Relaxed structures: R-3m Bi(0001) on P-4m2 AlGaAs2(100) [zincblende (110)]

5 cells of Bi(0001) on 4 of AlGaAs2(100), with [10-10] along [010]; the film is strained by +2.0% and +0.3% in the plane and −1.3% along its normal. The learned potential PET-MAD placed the film on the substrate, for up to three pairs of terminations. DFT then relaxed up to 6 Å on each side of the interface, with the rest of the substrate held and the rest of the film rigid, and the same atoms of each slab alone.

The interface (Al24As48Bi30Ga24), relaxed in r2SCAN+rVV10:
126
Lattice="-7.9918 0 0 -3.9959 -11.3438 0 0 0 48" pbc="T T F"
As -9.993 -7.261 6.751
As -5.997 -7.261 6.751
As -5.997 -1.589 6.751
As -2.001 -1.589 6.751
Ga -7.995 -6.09 7.443
Ga -3.999 -6.09 7.443
Ga -7.995 -0.418 7.443
Ga -3.999 -0.418 7.443
Al -9.99 -8.497 8.882
Al -5.994 -8.497 8.882
Al -5.994 -2.825 8.882
Al -1.998 -2.825 8.882
As -7.994 -9.912 9
As -3.998 -9.912 9
As -7.994 -4.24 9
As -3.998 -4.24 9
As -9.987 -7.128 10.955
As -5.991 -7.128 10.955
Ga -7.988 -5.69 10.998
Ga -3.992 -5.69 10.998
As -5.991 -1.456 10.955
As -1.995 -1.456 10.955
Ga -7.988 -0.018 10.998
Ga -3.992 -0.018 10.998
As -7.992 -9.923 12.976
As -3.996 -9.923 12.976
Al -9.99 -8.508 12.976
Al -5.994 -8.508 12.976
As -7.992 -4.251 12.976
As -3.996 -4.251 12.976
Al -5.994 -2.836 12.976
Al -1.998 -2.836 12.976
As -9.99 -7.093 14.974
As -5.994 -7.093 14.974
Ga -7.992 -5.672 14.974
Ga -3.996 -5.672 14.974
As -5.994 -1.421 14.974
As -1.998 -1.421 14.974
Ga -3.996 0 14.974
Ga 0 0 14.974
As -7.992 -9.923 16.972
As -3.996 -9.923 16.972
Al -9.99 -8.508 16.972
Al -5.994 -8.508 16.972
As -7.992 -4.251 16.972
As -3.996 -4.251 16.972
Al -5.994 -2.836 16.972
Al -1.998 -2.836 16.972
As -9.99 -7.093 18.97
As -5.994 -7.093 18.97
Ga -7.992 -5.672 18.97
Ga -3.996 -5.672 18.97
As -5.994 -1.421 18.97
As -1.998 -1.421 18.97
Ga -3.996 0 18.97
Ga 0 0 18.97
As -7.992 -9.923 20.968
As -3.996 -9.923 20.968
Al -9.99 -8.508 20.968
Al -5.994 -8.508 20.968
As -7.992 -4.251 20.968
As -3.996 -4.251 20.968
Al -5.994 -2.836 20.968
Al -1.998 -2.836 20.968
As -9.99 -7.093 22.966
As -5.994 -7.093 22.966
Ga -7.992 -5.672 22.966
Ga -3.996 -5.672 22.966
As -5.994 -1.421 22.966
As -1.998 -1.421 22.966
Ga -3.996 0 22.966
Ga 0 0 22.966
Al -5.995 -8.525 24.935
As -7.997 -9.929 24.961
As -3.997 -9.94 24.983
Al -9.995 -8.499 24.984
As -7.996 -4.256 24.971
As -3.995 -4.248 24.958
Al -5.998 -2.839 24.961
Al -1.998 -2.829 24.98
As -5.995 -7.07 26.919
Ga -7.988 -11.329 26.977
Ga -4.006 -11.342 27.015
As -9.999 -7.059 26.995
Ga -7.989 -5.64 27.003
Ga -4.01 -5.635 26.977
As -5.991 -1.397 26.957
As -2.009 -1.439 27.027
Al -5.992 -8.873 28.503
Al -10.014 -8.682 28.821
Al -2.037 -3.162 28.785
Al -5.999 -2.977 28.797
As -8.015 -10.058 29.074
As -3.998 -10.088 29.136
As -7.959 -4.386 29.111
As -4.072 -4.447 29.105
Bi -6.18 -1.24 31.417
Bi -6.169 -5.771 31.455
Bi -10.149 -7.933 31.644
Bi -6.123 -10.328 31.673
Bi -2.172 -3.334 31.755
Bi -8.862 -10.315 33.114
Bi -4.925 -3.473 33.127
Bi -4.817 -7.978 33.192
Bi -8.746 -5.691 33.167
Bi -0.673 -1.182 33.264
Bi -11.461 -10.248 35.559
Bi -7.479 -8.005 35.559
Bi -3.48 -5.737 35.558
Bi -7.473 -3.453 35.575
Bi -3.482 -1.191 35.566
Bi -6.137 -10.266 37.151
Bi -10.133 -7.997 37.151
Bi -6.137 -5.728 37.151
Bi -2.141 -3.459 37.151
Bi -6.137 -1.191 37.151
Bi -8.768 -10.25 39.676
Bi -4.772 -7.981 39.676
Bi -8.768 -5.712 39.676
Bi -4.772 -3.443 39.676
Bi -0.776 -1.175 39.676
Bi -11.416 -10.252 41.25
Bi -7.42 -7.984 41.25
Bi -3.425 -5.715 41.25
Bi -7.42 -3.446 41.25
Bi -3.425 -1.177 41.25

The strained slab of R-3m Bi(0001) alone (Bi30), relaxed in r2SCAN+rVV10:
30
Lattice="-7.9918 0 0 -3.9959 -11.3438 0 0 0 23.04" pbc="T T F"
Bi -6.16 -10.256 6.665
Bi -10.156 -7.987 6.665
Bi -6.16 -5.718 6.665
Bi -2.164 -3.45 6.665
Bi -6.16 -1.181 6.665
Bi -8.821 -10.255 8.265
Bi -4.826 -7.986 8.265
Bi -8.822 -5.718 8.265
Bi -4.826 -3.449 8.265
Bi -0.83 -1.18 8.265
Bi -11.464 -10.251 10.707
Bi -7.468 -7.982 10.708
Bi -3.472 -5.713 10.707
Bi -7.468 -3.444 10.707
Bi -3.472 -1.176 10.707
Bi -6.13 -10.252 12.289
Bi -10.126 -7.983 12.289
Bi -6.13 -5.714 12.289
Bi -2.134 -3.446 12.289
Bi -6.13 -1.177 12.289
Bi -8.76 -10.236 14.814
Bi -4.764 -7.967 14.814
Bi -8.76 -5.698 14.814
Bi -4.764 -3.43 14.814
Bi -0.768 -1.161 14.814
Bi -11.409 -10.239 16.388
Bi -7.413 -7.97 16.388
Bi -3.417 -5.701 16.388
Bi -7.413 -3.432 16.388
Bi -3.417 -1.164 16.388

The interface (Al24As48Bi30Ga24), relaxed in r2SCAN+rVV10:
126
Lattice="-7.9918 0 0 -3.9959 -11.3438 0 0 0 48" pbc="T T F"
As -8.001 -10.103 6.708
As -4.005 -10.103 6.708
As -8.001 -4.431 6.708
As -4.005 -4.431 6.708
Al -9.998 -8.917 7.365
Al -6.002 -8.917 7.365
Al -6.002 -3.245 7.365
Al -2.006 -3.245 7.365
Ga -7.992 -11.322 8.856
Ga -3.996 -11.322 8.856
As -9.991 -7.084 8.948
As -5.995 -7.084 8.948
Ga -7.992 -5.65 8.856
Ga -3.996 -5.65 8.856
As -5.995 -1.412 8.948
As -1.999 -1.412 8.948
As -7.995 -9.939 10.922
As -3.999 -9.939 10.922
Al -9.992 -8.516 10.948
Al -5.996 -8.516 10.948
As -7.995 -4.267 10.922
As -3.999 -4.267 10.922
Al -5.996 -2.844 10.948
Al -2 -2.844 10.948
As -9.99 -7.093 12.933
As -5.994 -7.093 12.933
Ga -7.992 -5.672 12.933
Ga -3.996 -5.672 12.933
As -5.994 -1.421 12.933
As -1.998 -1.421 12.933
Ga -3.996 0 12.933
Ga 0 0 12.933
As -7.992 -9.923 14.931
As -3.996 -9.923 14.931
Al -9.99 -8.508 14.931
Al -5.994 -8.508 14.931
As -7.992 -4.251 14.931
As -3.996 -4.251 14.931
Al -5.994 -2.836 14.931
Al -1.998 -2.836 14.931
As -9.99 -7.093 16.929
As -5.994 -7.093 16.929
Ga -7.992 -5.672 16.929
Ga -3.996 -5.672 16.929
As -5.994 -1.421 16.929
As -1.998 -1.421 16.929
Ga -3.996 0 16.929
Ga 0 0 16.929
As -7.992 -9.923 18.927
As -3.996 -9.923 18.927
Al -9.99 -8.508 18.927
Al -5.994 -8.508 18.927
As -7.992 -4.251 18.927
As -3.996 -4.251 18.927
Al -5.994 -2.836 18.927
Al -1.998 -2.836 18.927
As -9.99 -7.093 20.925
As -5.994 -7.093 20.925
Ga -7.992 -5.672 20.925
Ga -3.996 -5.672 20.925
As -5.994 -1.421 20.925
As -1.998 -1.421 20.925
Ga -3.996 0 20.925
Ga 0 0 20.925
As -7.992 -9.923 22.923
As -3.996 -9.923 22.923
Al -9.99 -8.508 22.923
Al -5.994 -8.508 22.923
As -7.992 -4.251 22.923
As -3.996 -4.251 22.923
Al -5.994 -2.836 22.923
Al -1.998 -2.836 22.923
Ga -7.994 -11.34 24.934
As -9.987 -7.097 24.928
As -5.996 -7.105 24.937
Ga -7.989 -5.671 24.925
Ga -3.998 -5.683 24.907
As -5.99 -1.442 24.946
As -2.004 -1.433 24.927
Ga -7.992 -0.028 24.884
As -7.997 -9.902 26.941
As -3.999 -9.909 26.864
As -3.995 -4.226 26.896
Al -10 -8.489 26.956
Al -5.992 -8.487 26.98
As -7.998 -4.259 26.95
Al -6.004 -2.826 26.997
Al -1.993 -2.819 26.963
Ga -7.995 -0.38 28.434
Ga -8.018 -6.034 28.636
Ga -3.999 -5.912 28.619
Ga -4.013 -0.204 28.746
As -10.051 -7.292 29.086
As -5.962 -7.248 29.098
As -6.006 -1.579 29.116
As -2.01 -1.566 29.063
Bi -4.141 -4.083 31.448
Bi -4.116 -8.602 31.526
Bi -8.105 -10.784 31.605
Bi -8.122 -6.176 31.73
Bi -8.095 -1.841 31.701
Bi -2.848 -1.814 33.13
Bi -10.755 -10.832 33.192
Bi -6.731 -8.533 33.172
Bi -2.858 -6.294 33.163
Bi -6.639 -4.029 33.285
Bi -5.439 -10.84 35.59
Bi -9.437 -8.574 35.592
Bi -5.438 -6.298 35.603
Bi -1.444 -4.027 35.597
Bi -5.429 -1.751 35.595
Bi -8.096 -10.837 37.183
Bi -4.1 -8.568 37.183
Bi -8.096 -6.299 37.183
Bi -4.1 -4.031 37.183
Bi -8.096 -1.762 37.183
Bi -10.727 -10.821 39.708
Bi -6.731 -8.552 39.708
Bi -2.735 -6.283 39.708
Bi -6.731 -4.015 39.708
Bi -2.735 -1.746 39.708
Bi -5.384 -10.824 41.282
Bi -9.38 -8.555 41.282
Bi -5.384 -6.286 41.282
Bi -9.38 -4.017 41.282
Bi -5.384 -1.749 41.282
